Relaxed structures from a DFT study of these cases:
- a 2-atom Ta cluster on Cu(100)
- a single Ta adatom on Cu(100)
- a 3-atom Ta cluster on Cu(100)
- a 4-atom Ta cluster on Cu(100)
- a 5-atom Ta cluster on Cu(100)
- a 6-atom Ta cluster on Cu(100)

They can include metastable forms and reference structures, such as a clean host or a free molecule. Learned potentials proposed many of the starting structures, and made any amorphous part.

A slab (Cu80Ta, net moment 1.7 μB), relaxed in r2SCAN+rVV10 with the first 32 atoms held:
81
Lattice="10.0709 0 0 0 10.0709 0 0 0 25.6" pbc="T T F"
Cu 0 0 2
Cu 2.518 0 2
Cu 5.035 0 2
Cu 7.553 0 2
Cu 0 2.518 2
Cu 2.518 2.518 2
Cu 5.035 2.518 2
Cu 7.553 2.518 2
Cu 0 5.035 2
Cu 2.518 5.035 2
Cu 5.035 5.035 2
Cu 7.553 5.035 2
Cu 0 7.553 2
Cu 2.518 7.553 2
Cu 5.035 7.553 2
Cu 7.553 7.553 2
Cu 1.259 1.259 3.78
Cu 3.777 1.259 3.78
Cu 6.294 1.259 3.78
Cu 8.812 1.259 3.78
Cu 1.259 3.777 3.78
Cu 3.777 3.777 3.78
Cu 6.294 3.777 3.78
Cu 8.812 3.777 3.78
Cu 1.259 6.294 3.78
Cu 3.777 6.294 3.78
Cu 6.294 6.294 3.78
Cu 8.812 6.294 3.78
Cu 1.259 8.812 3.78
Cu 3.777 8.812 3.78
Cu 6.294 8.812 3.78
Cu 8.812 8.812 3.78
Cu 5.037 0 5.565
Cu 7.552 0 5.564
Cu 0 2.519 5.564
Cu 2.518 2.519 5.564
Cu 5.035 2.518 5.57
Cu 7.553 2.518 5.569
Cu 0 5.035 5.565
Cu 2.518 5.034 5.565
Cu 5.035 5.035 5.57
Cu 7.553 5.035 5.57
Cu 0.004 7.557 5.566
Cu 2.514 7.557 5.566
Cu 5.037 7.553 5.565
Cu 7.552 7.553 5.564
Cu 0.004 10.067 5.566
Cu 2.514 10.067 5.566
Cu 3.77 1.253 7.342
Cu 8.818 1.253 7.342
Cu 3.77 6.301 7.342
Cu 8.818 6.301 7.342
Cu 1.259 1.267 7.359
Cu 6.294 1.264 7.352
Cu 1.259 3.777 7.358
Cu 3.782 3.777 7.352
Cu 6.294 3.777 7.365
Cu 8.807 3.777 7.352
Cu 1.259 6.287 7.36
Cu 6.294 6.289 7.352
Cu 1.259 8.812 7.362
Cu 3.784 8.812 7.36
Cu 6.294 8.812 7.358
Cu 8.805 8.812 7.359
Cu 2.521 0.004 9.084
Cu 10.067 0.004 9.084
Cu 0.002 2.518 9.093
Cu 2.515 2.518 9.093
Cu 4.987 2.47 9.128
Cu 7.601 2.47 9.128
Cu 0.002 5.035 9.093
Cu 2.515 5.035 9.093
Cu 4.987 5.083 9.128
Cu 7.601 5.083 9.128
Cu 2.521 7.55 9.084
Cu 10.067 7.55 9.084
Cu 5.036 7.556 9.093
Cu 7.553 7.556 9.093
Cu 5.036 10.069 9.093
Cu 7.553 10.069 9.093
Ta 6.294 3.777 10.737

A slab (Cu80Ta, net moment 1.5 μB), relaxed in RPBE with the first 32 atoms held:
81
Lattice="10.3891 0 0 0 10.3891 0 0 0 26.409" pbc="T T F"
Cu 0 0 2.063
Cu 2.598 0 2.063
Cu 5.194 0 2.063
Cu 7.792 0 2.063
Cu 0 2.598 2.063
Cu 2.598 2.598 2.063
Cu 5.194 2.598 2.063
Cu 7.792 2.598 2.063
Cu 0 5.194 2.063
Cu 2.598 5.194 2.063
Cu 5.194 5.194 2.063
Cu 7.792 5.194 2.063
Cu 0 7.792 2.063
Cu 2.598 7.792 2.063
Cu 5.194 7.792 2.063
Cu 7.792 7.792 2.063
Cu 1.299 1.299 3.9
Cu 3.896 1.299 3.9
Cu 6.493 1.299 3.9
Cu 9.091 1.299 3.9
Cu 1.299 3.896 3.9
Cu 3.896 3.896 3.9
Cu 6.493 3.896 3.9
Cu 9.091 3.896 3.9
Cu 1.299 6.493 3.9
Cu 3.896 6.493 3.9
Cu 6.493 6.493 3.9
Cu 9.091 6.493 3.9
Cu 1.299 9.091 3.9
Cu 3.896 9.091 3.9
Cu 6.493 9.091 3.9
Cu 9.091 9.091 3.9
Cu 5.196 0.001 5.737
Cu 7.79 0.001 5.737
Cu 0 2.599 5.737
Cu 2.598 2.599 5.737
Cu 5.194 2.597 5.743
Cu 7.792 2.597 5.743
Cu 0 5.193 5.737
Cu 2.598 5.193 5.737
Cu 5.194 5.195 5.743
Cu 7.792 5.195 5.743
Cu 0.004 7.795 5.737
Cu 2.594 7.795 5.737
Cu 5.196 7.792 5.737
Cu 7.79 7.792 5.737
Cu 0.004 10.386 5.737
Cu 2.594 10.386 5.737
Cu 1.299 1.305 7.583
Cu 3.892 1.295 7.569
Cu 6.493 1.306 7.579
Cu 9.095 1.295 7.569
Cu 1.299 3.896 7.583
Cu 3.904 3.896 7.579
Cu 6.493 3.896 7.592
Cu 9.083 3.896 7.579
Cu 1.299 6.487 7.583
Cu 3.892 6.498 7.569
Cu 6.493 6.486 7.579
Cu 9.095 6.498 7.569
Cu 1.299 9.091 7.587
Cu 3.903 9.091 7.583
Cu 6.493 9.091 7.583
Cu 9.084 9.091 7.583
Cu 2.601 0.004 9.355
Cu 10.386 0.004 9.355
Cu 5.145 2.548 9.416
Cu 7.842 2.547 9.416
Cu 0.003 2.597 9.362
Cu 2.594 2.597 9.362
Cu 0.003 5.196 9.362
Cu 2.594 5.196 9.362
Cu 5.145 5.245 9.416
Cu 7.842 5.245 9.416
Cu 2.601 7.789 9.355
Cu 5.194 7.795 9.362
Cu 7.793 7.795 9.362
Cu 10.386 7.789 9.355
Cu 5.194 10.386 9.362
Cu 7.793 10.386 9.362
Ta 6.493 3.896 11.021

A slab (Cu80Ta), relaxed in PBEsol with the first 32 atoms held:
81
Lattice="10.08 0 0 0 10.08 0 0 0 25.623" pbc="T T F"
Cu 0 0 2.002
Cu 2.52 0 2.002
Cu 5.04 0 2.002
Cu 7.56 0 2.002
Cu 0 2.52 2.002
Cu 2.52 2.52 2.002
Cu 5.04 2.52 2.002
Cu 7.56 2.52 2.002
Cu 0 5.04 2.002
Cu 2.52 5.04 2.002
Cu 5.04 5.04 2.002
Cu 7.56 5.04 2.002
Cu 0 7.56 2.002
Cu 2.52 7.56 2.002
Cu 5.04 7.56 2.002
Cu 7.56 7.56 2.002
Cu 1.26 1.26 3.783
Cu 3.78 1.26 3.783
Cu 6.3 1.26 3.783
Cu 8.82 1.26 3.783
Cu 1.26 3.78 3.783
Cu 3.78 3.78 3.783
Cu 6.3 3.78 3.783
Cu 8.82 3.78 3.783
Cu 1.26 6.3 3.783
Cu 3.78 6.3 3.783
Cu 6.3 6.3 3.783
Cu 8.82 6.3 3.783
Cu 1.26 8.82 3.783
Cu 3.78 8.82 3.783
Cu 6.3 8.82 3.783
Cu 8.82 8.82 3.783
Cu 5.042 0.001 5.566
Cu 7.558 0.001 5.566
Cu -0.001 2.522 5.566
Cu 2.521 2.522 5.566
Cu 5.042 2.522 5.575
Cu 7.558 2.522 5.575
Cu -0.001 5.038 5.566
Cu 2.521 5.038 5.566
Cu 5.042 5.038 5.575
Cu 7.558 5.038 5.575
Cu 0.004 7.564 5.566
Cu 2.516 7.564 5.566
Cu 5.042 7.559 5.566
Cu 7.558 7.559 5.566
Cu 0.004 10.076 5.566
Cu 2.516 10.076 5.566
Cu 3.771 1.252 7.34
Cu 8.829 1.252 7.34
Cu 3.771 6.309 7.34
Cu 8.829 6.309 7.34
Cu 1.26 1.267 7.359
Cu 6.3 1.265 7.353
Cu 1.26 3.78 7.36
Cu 3.785 3.78 7.353
Cu 6.3 3.78 7.391
Cu 8.815 3.78 7.353
Cu 1.26 6.293 7.359
Cu 6.3 6.295 7.353
Cu 1.26 8.82 7.364
Cu 3.787 8.82 7.359
Cu 6.3 8.82 7.36
Cu 8.813 8.82 7.359
Cu 2.523 0.004 9.084
Cu 10.076 0.004 9.084
Cu 0.005 2.518 9.092
Cu 2.516 2.519 9.092
Cu 4.978 2.458 9.135
Cu 7.623 2.458 9.135
Cu 0.005 5.041 9.092
Cu 2.515 5.042 9.092
Cu 4.978 5.103 9.135
Cu 7.622 5.103 9.135
Cu 2.523 7.557 9.084
Cu 5.039 7.565 9.092
Cu 7.561 7.565 9.092
Cu 10.077 7.557 9.084
Cu 5.039 10.076 9.092
Cu 7.561 10.076 9.092
Ta 6.3 3.78 10.67

A slab (Cu80Ta2), relaxed in r2SCAN+rVV10 with the first 32 atoms held:
82
Lattice="10.0709 0 0 0 10.0709 0 0 0 25.6" pbc="T T F"
Cu 0 0 2
Cu 2.518 0 2
Cu 5.035 0 2
Cu 7.553 0 2
Cu 0 2.518 2
Cu 2.518 2.518 2
Cu 5.035 2.518 2
Cu 7.553 2.518 2
Cu 0 5.035 2
Cu 2.518 5.035 2
Cu 5.035 5.035 2
Cu 7.553 5.035 2
Cu 0 7.553 2
Cu 2.518 7.553 2
Cu 5.035 7.553 2
Cu 7.553 7.553 2
Cu 1.259 1.259 3.78
Cu 3.777 1.259 3.78
Cu 6.294 1.259 3.78
Cu 8.812 1.259 3.78
Cu 1.259 3.777 3.78
Cu 3.777 3.777 3.78
Cu 6.294 3.777 3.78
Cu 8.812 3.777 3.78
Cu 1.259 6.294 3.78
Cu 3.777 6.294 3.78
Cu 6.294 6.294 3.78
Cu 8.812 6.294 3.78
Cu 1.259 8.812 3.78
Cu 3.777 8.812 3.78
Cu 6.294 8.812 3.78
Cu 8.812 8.812 3.78
Cu 5.039 -0.001 5.569
Cu 0.001 2.518 5.559
Cu 2.518 2.518 5.56
Cu 5.038 2.518 5.571
Cu 7.549 2.518 5.57
Cu 0.005 5.04 5.559
Cu 2.515 5.04 5.561
Cu 5.039 5.037 5.569
Cu 7.548 5.037 5.568
Cu 0.009 7.553 5.563
Cu 2.511 7.553 5.565
Cu 5.035 7.553 5.564
Cu 7.552 7.554 5.563
Cu 0.004 10.066 5.558
Cu 2.515 10.067 5.561
Cu 7.548 10.07 5.568
Cu 8.818 1.249 7.328
Cu 1.258 1.257 7.348
Cu 3.772 1.251 7.335
Cu 1.258 3.777 7.349
Cu 3.771 3.784 7.335
Cu 8.819 3.786 7.327
Cu 3.777 6.296 7.349
Cu 8.815 6.298 7.343
Cu 3.778 8.81 7.35
Cu 8.814 8.81 7.344
Cu 6.292 1.269 7.372
Cu 6.293 3.768 7.371
Cu 1.259 6.29 7.364
Cu 6.293 6.289 7.354
Cu 1.259 8.815 7.363
Cu 6.293 8.819 7.356
Cu 2.517 0.005 9.086
Cu 10.066 0.006 9.087
Cu 0.03 2.517 9.088
Cu 2.482 2.515 9.085
Cu 4.894 2.521 9.12
Cu 7.696 2.519 9.099
Cu 2.518 5.028 9.088
Cu 10.065 5.028 9.089
Cu 5.008 5.065 9.125
Cu 7.583 5.071 9.114
Cu 2.523 7.552 9.082
Cu 5.037 7.553 9.086
Cu 7.559 7.553 9.076
Cu 10.068 7.553 9.081
Cu 5.007 10.043 9.127
Cu 7.581 10.039 9.118
Ta 6.31 1.357 10.896
Ta 6.32 3.691 10.894

A slab (Cu80Ta2), relaxed in RPBE with the first 32 atoms held:
82
Lattice="10.3891 0 0 0 10.3891 0 0 0 26.409" pbc="T T F"
Cu 0 0 2.063
Cu 2.598 0 2.063
Cu 5.194 0 2.063
Cu 7.792 0 2.063
Cu 0 2.598 2.063
Cu 2.598 2.598 2.063
Cu 5.194 2.598 2.063
Cu 7.792 2.598 2.063
Cu 0 5.194 2.063
Cu 2.598 5.194 2.063
Cu 5.194 5.194 2.063
Cu 7.792 5.194 2.063
Cu 0 7.792 2.063
Cu 2.598 7.792 2.063
Cu 5.194 7.792 2.063
Cu 7.792 7.792 2.063
Cu 1.299 1.299 3.9
Cu 3.896 1.299 3.9
Cu 6.493 1.299 3.9
Cu 9.091 1.299 3.9
Cu 1.299 3.896 3.9
Cu 3.896 3.896 3.9
Cu 6.493 3.896 3.9
Cu 9.091 3.896 3.9
Cu 1.299 6.493 3.9
Cu 3.896 6.493 3.9
Cu 6.493 6.493 3.9
Cu 9.091 6.493 3.9
Cu 1.299 9.091 3.9
Cu 3.896 9.091 3.9
Cu 6.493 9.091 3.9
Cu 9.091 9.091 3.9
Cu 5.201 -0.001 5.742
Cu 7.788 0 5.743
Cu 2.597 2.598 5.728
Cu 5.2 2.598 5.744
Cu 7.789 2.598 5.744
Cu 10.387 2.598 5.731
Cu 0.001 5.199 5.733
Cu 2.594 5.2 5.729
Cu 5.201 5.195 5.742
Cu 7.788 5.194 5.743
Cu 0.007 7.792 5.738
Cu 2.589 7.792 5.735
Cu 5.197 7.792 5.737
Cu 7.792 7.792 5.737
Cu 0.001 10.385 5.732
Cu 2.594 10.384 5.729
Cu 1.301 1.294 7.565
Cu 3.892 1.291 7.553
Cu 6.495 1.314 7.604
Cu 9.091 1.294 7.565
Cu 1.301 3.901 7.565
Cu 3.892 3.904 7.554
Cu 6.495 3.88 7.605
Cu 9.091 3.9 7.565
Cu 1.299 6.49 7.588
Cu 3.897 6.494 7.571
Cu 6.495 6.483 7.584
Cu 9.088 6.492 7.577
Cu 1.299 9.094 7.588
Cu 3.897 9.09 7.571
Cu 6.495 9.101 7.583
Cu 9.088 9.093 7.577
Cu 0.05 2.598 9.341
Cu 5.194 7.792 9.349
Cu 0.001 0.007 9.356
Cu 2.603 0.009 9.357
Cu 2.559 2.597 9.352
Cu 5.027 2.597 9.397
Cu 7.958 2.597 9.429
Cu 0.001 5.188 9.355
Cu 2.602 5.187 9.357
Cu 5.165 5.225 9.401
Cu 7.818 5.218 9.412
Cu 2.603 7.792 9.351
Cu 7.793 7.792 9.352
Cu 10.385 7.792 9.352
Cu 5.164 10.358 9.4
Cu 7.817 10.366 9.412
Ta 6.463 1.413 11.196
Ta 6.466 3.781 11.195

A slab (Cu80Ta2), relaxed in PBEsol with the first 32 atoms held:
82
Lattice="10.08 0 0 0 10.08 0 0 0 25.623" pbc="T T F"
Cu 0 0 2.002
Cu 2.52 0 2.002
Cu 5.04 0 2.002
Cu 7.56 0 2.002
Cu 0 2.52 2.002
Cu 2.52 2.52 2.002
Cu 5.04 2.52 2.002
Cu 7.56 2.52 2.002
Cu 0 5.04 2.002
Cu 2.52 5.04 2.002
Cu 5.04 5.04 2.002
Cu 7.56 5.04 2.002
Cu 0 7.56 2.002
Cu 2.52 7.56 2.002
Cu 5.04 7.56 2.002
Cu 7.56 7.56 2.002
Cu 1.26 1.26 3.783
Cu 3.78 1.26 3.783
Cu 6.3 1.26 3.783
Cu 8.82 1.26 3.783
Cu 1.26 3.78 3.783
Cu 3.78 3.78 3.783
Cu 6.3 3.78 3.783
Cu 8.82 3.78 3.783
Cu 1.26 6.3 3.783
Cu 3.78 6.3 3.783
Cu 6.3 6.3 3.783
Cu 8.82 6.3 3.783
Cu 1.26 8.82 3.783
Cu 3.78 8.82 3.783
Cu 6.3 8.82 3.783
Cu 8.82 8.82 3.783
Cu 5.046 0 5.572
Cu 7.556 0.001 5.572
Cu 2.521 2.52 5.561
Cu 5.045 2.52 5.574
Cu 7.557 2.52 5.574
Cu 10.079 2.52 5.563
Cu 0.002 5.043 5.563
Cu 2.516 5.044 5.56
Cu 5.046 5.04 5.572
Cu 7.556 5.039 5.572
Cu 0.006 7.56 5.567
Cu 2.512 7.56 5.565
Cu 5.041 7.56 5.565
Cu 7.56 7.56 5.567
Cu 0.002 10.077 5.564
Cu 2.517 10.076 5.561
Cu 1.263 1.258 7.347
Cu 3.776 1.251 7.333
Cu 8.823 1.253 7.342
Cu 1.263 3.782 7.347
Cu 3.776 3.789 7.333
Cu 8.823 3.786 7.341
Cu 3.777 6.302 7.343
Cu 8.819 6.301 7.35
Cu 3.778 8.819 7.344
Cu 6.303 1.272 7.383
Cu 6.303 3.767 7.381
Cu 1.26 6.297 7.363
Cu 6.301 6.292 7.355
Cu 1.26 8.824 7.364
Cu 6.302 8.828 7.357
Cu 8.819 8.819 7.351
Cu 0.001 0.006 9.085
Cu 2.525 0.007 9.086
Cu 0.045 2.52 9.079
Cu 2.49 2.52 9.087
Cu 4.888 2.52 9.113
Cu 7.713 2.521 9.138
Cu 0.003 5.035 9.083
Cu 2.524 5.033 9.086
Cu 5.008 5.078 9.119
Cu 7.589 5.073 9.13
Cu 2.523 7.56 9.078
Cu 5.034 7.559 9.068
Cu 7.559 7.558 9.081
Cu 10.075 7.56 9.08
Cu 5.01 10.043 9.123
Cu 7.588 10.047 9.134
Ta 6.279 1.349 10.88
Ta 6.277 3.696 10.877

A slab (Cu80Ta3, net moment 0.5 μB), relaxed in r2SCAN+rVV10 with the first 32 atoms held:
83
Lattice="10.0709 0 0 0 10.0709 0 0 0 25.6" pbc="T T F"
Cu 0 0 2
Cu 2.518 0 2
Cu 5.035 0 2
Cu 7.553 0 2
Cu 0 2.518 2
Cu 2.518 2.518 2
Cu 5.035 2.518 2
Cu 7.553 2.518 2
Cu 0 5.035 2
Cu 2.518 5.035 2
Cu 5.035 5.035 2
Cu 7.553 5.035 2
Cu 0 7.553 2
Cu 2.518 7.553 2
Cu 5.035 7.553 2
Cu 7.553 7.553 2
Cu 1.259 1.259 3.78
Cu 3.777 1.259 3.78
Cu 6.294 1.259 3.78
Cu 8.812 1.259 3.78
Cu 1.259 3.777 3.78
Cu 3.777 3.777 3.78
Cu 6.294 3.777 3.78
Cu 8.812 3.777 3.78
Cu 1.259 6.294 3.78
Cu 3.777 6.294 3.78
Cu 6.294 6.294 3.78
Cu 8.812 6.294 3.78
Cu 1.259 8.812 3.78
Cu 3.777 8.812 3.78
Cu 6.294 8.812 3.78
Cu 8.812 8.812 3.78
Cu 2.505 2.515 5.56
Cu 5.038 2.521 5.572
Cu 7.564 2.525 5.561
Cu 10.069 2.517 5.568
Cu 0.009 5.037 5.571
Cu 2.512 5.044 5.558
Cu 5.042 5.046 5.562
Cu 7.565 5.047 5.569
Cu 2.512 7.544 5.57
Cu 0.006 7.559 5.569
Cu 5.034 7.552 5.568
Cu 7.554 7.562 5.571
Cu 2.502 10.055 5.56
Cu 5.032 10.058 5.56
Cu 7.562 10.065 5.558
Cu 10.062 10.065 5.57
Cu 3.742 1.224 7.294
Cu 6.325 1.243 7.302
Cu 3.76 3.807 7.303
Cu 6.321 3.803 7.332
Cu 8.833 6.316 7.342
Cu 1.237 1.244 7.353
Cu 8.802 1.269 7.372
Cu 1.269 3.771 7.365
Cu 8.826 3.771 7.36
Cu 1.279 6.279 7.375
Cu 3.786 6.285 7.372
Cu 6.289 6.308 7.36
Cu 1.252 8.806 7.376
Cu 3.762 8.79 7.353
Cu 6.288 8.822 7.365
Cu 8.797 8.832 7.374
Cu 5.009 2.491 8.877
Cu 10.041 0.005 9.106
Cu 0.02 2.517 9.116
Cu 2.498 2.472 9.097
Cu 0.025 5.033 9.105
Cu 7.617 5.099 9.055
Cu 2.523 7.524 9.106
Cu 10.067 7.55 9.091
Cu 5.034 7.573 9.116
Cu 7.551 7.579 9.105
Cu 2.498 10.051 9.107
Cu 4.99 10.051 9.097
Cu 7.505 0.028 9.163
Cu 7.606 2.519 9.187
Cu 2.545 4.987 9.163
Cu 5.036 5.089 9.187
Ta 5.908 1.493 10.978
Ta 4.011 3.39 10.978
Ta 6.459 3.941 11.032

A slab (Cu80Ta3), relaxed in RPBE with the first 32 atoms held:
83
Lattice="10.3891 0 0 0 10.3891 0 0 0 26.409" pbc="T T F"
Cu 0 0 2.063
Cu 2.598 0 2.063
Cu 5.194 0 2.063
Cu 7.792 0 2.063
Cu 0 2.598 2.063
Cu 2.598 2.598 2.063
Cu 5.194 2.598 2.063
Cu 7.792 2.598 2.063
Cu 0 5.194 2.063
Cu 2.598 5.194 2.063
Cu 5.194 5.194 2.063
Cu 7.792 5.194 2.063
Cu 0 7.792 2.063
Cu 2.598 7.792 2.063
Cu 5.194 7.792 2.063
Cu 7.792 7.792 2.063
Cu 1.299 1.299 3.9
Cu 3.896 1.299 3.9
Cu 6.493 1.299 3.9
Cu 9.091 1.299 3.9
Cu 1.299 3.896 3.9
Cu 3.896 3.896 3.9
Cu 6.493 3.896 3.9
Cu 9.091 3.896 3.9
Cu 1.299 6.493 3.9
Cu 3.896 6.493 3.9
Cu 6.493 6.493 3.9
Cu 9.091 6.493 3.9
Cu 1.299 9.091 3.9
Cu 3.896 9.091 3.9
Cu 6.493 9.091 3.9
Cu 9.091 9.091 3.9
Cu 2.583 2.594 5.729
Cu 5.197 2.6 5.74
Cu 7.806 2.604 5.731
Cu 10.387 2.597 5.741
Cu 0.009 5.196 5.744
Cu 2.592 5.204 5.729
Cu 5.202 5.208 5.731
Cu 7.805 5.208 5.741
Cu 0.005 7.797 5.743
Cu 2.592 7.781 5.744
Cu 5.194 7.79 5.742
Cu 7.793 7.801 5.744
Cu 2.58 10.372 5.731
Cu 5.191 10.375 5.729
Cu 7.802 10.383 5.729
Cu 10.379 10.384 5.744
Cu 3.862 1.265 7.513
Cu 6.524 1.286 7.519
Cu 3.883 3.926 7.519
Cu 6.52 3.923 7.547
Cu 1.279 1.285 7.579
Cu 9.074 1.313 7.604
Cu 1.313 3.888 7.591
Cu 9.1 3.889 7.591
Cu 1.323 6.474 7.602
Cu 3.911 6.477 7.605
Cu 6.486 6.503 7.591
Cu 9.108 6.511 7.57
Cu 1.291 9.083 7.598
Cu 3.882 9.071 7.579
Cu 6.485 9.105 7.591
Cu 9.071 9.115 7.601
Cu 5.17 2.573 9.14
Cu 7.852 5.254 9.34
Cu 7.73 0.039 9.443
Cu 10.357 0.005 9.372
Cu 0.024 2.596 9.38
Cu 2.59 2.551 9.378
Cu 2.636 5.133 9.443
Cu 0.028 5.192 9.37
Cu 2.602 7.76 9.373
Cu 5.193 7.816 9.38
Cu 7.79 7.82 9.37
Cu 10.386 7.789 9.358
Cu 2.573 10.365 9.373
Cu 5.149 10.382 9.378
Cu 7.839 2.606 9.492
Cu 5.204 5.241 9.492
Ta 6.081 1.589 11.301
Ta 4.186 3.484 11.301
Ta 6.654 4.056 11.377

A slab (Cu80Ta3), relaxed in PBEsol with the first 32 atoms held:
83
Lattice="10.08 0 0 0 10.08 0 0 0 25.623" pbc="T T F"
Cu 0 0 2.002
Cu 2.52 0 2.002
Cu 5.04 0 2.002
Cu 7.56 0 2.002
Cu 0 2.52 2.002
Cu 2.52 2.52 2.002
Cu 5.04 2.52 2.002
Cu 7.56 2.52 2.002
Cu 0 5.04 2.002
Cu 2.52 5.04 2.002
Cu 5.04 5.04 2.002
Cu 7.56 5.04 2.002
Cu 0 7.56 2.002
Cu 2.52 7.56 2.002
Cu 5.04 7.56 2.002
Cu 7.56 7.56 2.002
Cu 1.26 1.26 3.783
Cu 3.78 1.26 3.783
Cu 6.3 1.26 3.783
Cu 8.82 1.26 3.783
Cu 1.26 3.78 3.783
Cu 3.78 3.78 3.783
Cu 6.3 3.78 3.783
Cu 8.82 3.78 3.783
Cu 1.26 6.3 3.783
Cu 3.78 6.3 3.783
Cu 6.3 6.3 3.783
Cu 8.82 6.3 3.783
Cu 1.26 8.82 3.783
Cu 3.78 8.82 3.783
Cu 6.3 8.82 3.783
Cu 8.82 8.82 3.783
Cu 2.508 2.517 5.561
Cu 5.043 2.523 5.572
Cu 7.571 2.527 5.563
Cu 10.078 2.519 5.571
Cu 0.009 5.041 5.573
Cu 2.515 5.049 5.56
Cu 5.047 5.051 5.563
Cu 7.572 5.052 5.571
Cu 0.006 7.566 5.572
Cu 2.515 7.55 5.572
Cu 5.039 7.558 5.571
Cu 7.561 7.569 5.573
Cu 2.504 10.064 5.562
Cu 5.037 10.068 5.561
Cu 7.569 10.075 5.559
Cu 10.07 10.075 5.572
Cu 3.745 1.226 7.296
Cu 6.331 1.244 7.303
Cu 3.764 3.811 7.304
Cu 6.328 3.808 7.332
Cu 8.841 6.321 7.343
Cu 1.238 1.245 7.353
Cu 8.808 1.27 7.375
Cu 1.271 3.774 7.367
Cu 8.833 3.775 7.363
Cu 1.281 6.284 7.376
Cu 3.79 6.288 7.376
Cu 6.295 6.313 7.363
Cu 1.253 8.813 7.375
Cu 3.765 8.798 7.353
Cu 6.294 8.831 7.367
Cu 8.804 8.841 7.376
Cu 5.016 2.495 8.873
Cu 10.05 0.005 9.102
Cu 0.02 2.519 9.111
Cu 2.5 2.472 9.1
Cu 0.027 5.038 9.101
Cu 7.625 5.105 9.059
Cu 2.525 7.53 9.102
Cu 5.039 7.58 9.111
Cu 7.558 7.587 9.101
Cu 10.077 7.557 9.087
Cu 2.499 10.059 9.103
Cu 4.992 10.06 9.1
Cu 7.509 0.029 9.168
Cu 7.613 2.523 9.194
Cu 2.549 4.989 9.168
Cu 5.043 5.093 9.194
Ta 5.91 1.503 10.967
Ta 4.023 3.39 10.967
Ta 6.467 3.947 11.028

A slab (Cu80Ta4, net moment 0.4 μB), relaxed in r2SCAN+rVV10 with the first 32 atoms held:
84
Lattice="10.0709 0 0 0 10.0709 0 0 0 25.6" pbc="T T F"
Cu 0 0 2
Cu 2.518 0 2
Cu 5.035 0 2
Cu 7.553 0 2
Cu 0 2.518 2
Cu 2.518 2.518 2
Cu 5.035 2.518 2
Cu 7.553 2.518 2
Cu 0 5.035 2
Cu 2.518 5.035 2
Cu 5.035 5.035 2
Cu 7.553 5.035 2
Cu 0 7.553 2
Cu 2.518 7.553 2
Cu 5.035 7.553 2
Cu 7.553 7.553 2
Cu 1.259 1.259 3.78
Cu 3.777 1.259 3.78
Cu 6.294 1.259 3.78
Cu 8.812 1.259 3.78
Cu 1.259 3.777 3.78
Cu 3.777 3.777 3.78
Cu 6.294 3.777 3.78
Cu 8.812 3.777 3.78
Cu 1.259 6.294 3.78
Cu 3.777 6.294 3.78
Cu 6.294 6.294 3.78
Cu 8.812 6.294 3.78
Cu 1.259 8.812 3.78
Cu 3.777 8.812 3.78
Cu 6.294 8.812 3.78
Cu 8.812 8.812 3.78
Cu 0 7.553 5.546
Cu 7.552 0.001 5.561
Cu 10.067 0 5.562
Cu 0 2.518 5.562
Cu 2.517 2.516 5.568
Cu 5.035 2.518 5.576
Cu 7.554 2.52 5.568
Cu 0.005 5.036 5.562
Cu 2.519 5.034 5.561
Cu 5.037 5.037 5.569
Cu 7.561 5.044 5.572
Cu 2.517 7.549 5.562
Cu 5.035 7.553 5.562
Cu 7.554 7.558 5.562
Cu 2.51 10.063 5.572
Cu 5.034 10.07 5.568
Cu 3.764 1.246 7.345
Cu 6.305 1.249 7.339
Cu 1.244 1.269 7.346
Cu 3.766 3.787 7.339
Cu 6.307 3.789 7.345
Cu 8.827 3.767 7.346
Cu 6.285 6.309 7.347
Cu 8.842 6.325 7.323
Cu 1.229 8.782 7.323
Cu 3.786 8.797 7.346
Cu 8.805 1.261 7.357
Cu 1.267 3.774 7.357
Cu 1.279 6.274 7.358
Cu 3.779 6.287 7.358
Cu 6.292 8.819 7.357
Cu 8.792 8.832 7.358
Cu 5.035 2.518 8.99
Cu 7.629 5.112 9.012
Cu 2.442 9.995 9.012
Cu 10.044 0.003 9.091
Cu 0 2.518 9.118
Cu 0.026 5.033 9.091
Cu 2.521 7.527 9.091
Cu 0 7.553 9.074
Cu 5.035 7.553 9.118
Cu 7.55 7.58 9.091
Cu 7.537 0.016 9.159
Cu 2.457 2.538 9.163
Cu 7.614 2.497 9.163
Cu 2.534 5.02 9.159
Cu 5.015 5.097 9.163
Cu 5.056 10.01 9.163
Ta 3.575 1.057 10.943
Ta 6.496 3.979 10.943
Ta 6.023 1.531 11.194
Ta 4.049 3.504 11.194
